Relaxed structures: Fm-3m Pb(111) on P-3m1 Ac2O3(0001)

4 cells of Pb(111) on 3 of Ac2O3(0001), with [1-10] along [1-100]; the film is strained by +0.8% and +0.8% in the plane and −0.8% along its normal. The learned potential PET-MAD placed the film on the substrate, for up to three pairs of terminations. DFT then relaxed up to 6 Å on each side of the interface, with the rest of the substrate held and the rest of the film rigid, and the same atoms of each slab alone.

The interface (Ac18O27Pb20), relaxed in r2SCAN+rVV10:
65
Lattice="0 7.075 0 -6.1271 -3.5375 0 0 0 44.8" pbc="T T F"
O -2.051 -1.175 7.166
O -4.093 2.362 7.166
O -0.008 2.362 7.166
Ac -4.093 -2.356 7.668
Ac -2.05 1.182 7.668
Ac -0.008 4.72 7.668
O -4.093 0.004 9.238
O -0.009 0.004 9.238
O -2.051 3.542 9.238
Ac -2.046 -1.181 10.668
Ac -4.088 2.357 10.668
Ac -0.004 2.357 10.668
O -4.083 -2.358 11.374
O -6.126 1.18 11.374
O -2.041 1.18 11.374
O -2.042 -1.179 13.145
O -4.085 2.358 13.145
O 0 2.358 13.145
Ac -4.085 -2.358 13.839
Ac -2.042 1.179 13.839
Ac 0 4.717 13.839
O -4.085 0 15.369
O 0 0 15.369
O -2.042 3.538 15.369
Ac -2.042 -1.179 16.899
Ac -4.085 2.358 16.899
Ac 0 2.358 16.899
O -4.085 -2.358 17.593
O -2.042 1.179 17.593
O 0 4.717 17.593
O -6.099 -1.159 19.418
O -4.116 2.372 19.419
O -2.038 5.861 19.418
Ac -4.085 -2.358 20.115
Ac -2.042 1.178 20.087
Ac 0 4.716 20.121
O -3.967 0.046 21.617
O -0.101 0.076 21.618
O -2.059 3.412 21.62
Ac -2.049 -1.175 23.137
Ac -0.005 2.346 23.143
Ac -4.073 2.357 23.137
O -6.126 1.177 23.522
O -4.086 4.715 23.574
O -2.045 1.175 23.97
Pb -2.061 1.146 26.378
Pb -5.09 -0.563 26.792
Pb -5.195 2.912 26.771
Pb -1.999 4.624 26.775
Pb -4.08 4.715 29.316
Pb -4.011 1.211 29.378
Pb -1.058 2.84 29.394
Pb -1.035 6.472 29.387
Pb -6.058 -2.265 32.17
Pb -2.995 -0.496 32.17
Pb -6.058 1.273 32.17
Pb -2.995 3.042 32.17
Pb -5.04 -0.498 35.071
Pb -1.976 1.271 35.071
Pb -5.04 3.04 35.071
Pb -1.976 4.809 35.071
Pb -4.014 -2.267 37.8
Pb -0.951 -0.499 37.8
Pb -4.014 1.27 37.8
Pb -0.951 3.039 37.8

The strained slab of Fm-3m Pb(111) alone (Pb20), relaxed in r2SCAN+rVV10:
20
Lattice="0 7.075 0 -6.1271 -3.5375 0 0 0 25.6" pbc="T T F"
Pb -5.141 -0.664 7.346
Pb -2.071 1.102 7.345
Pb -5.138 2.874 7.346
Pb -2.074 4.641 7.345
Pb -4.12 1.098 9.952
Pb -1.052 2.863 9.953
Pb -4.113 4.634 9.952
Pb -1.057 6.403 9.954
Pb -6.111 -2.376 12.789
Pb -3.048 -0.607 12.789
Pb -6.111 1.162 12.789
Pb -3.048 2.93 12.789
Pb -5.093 -0.609 15.69
Pb -2.029 1.16 15.69
Pb -5.093 2.928 15.69
Pb -2.029 4.697 15.69
Pb -4.067 1.159 18.419
Pb -1.003 2.928 18.419
Pb -4.067 4.696 18.419
Pb -1.003 6.465 18.419
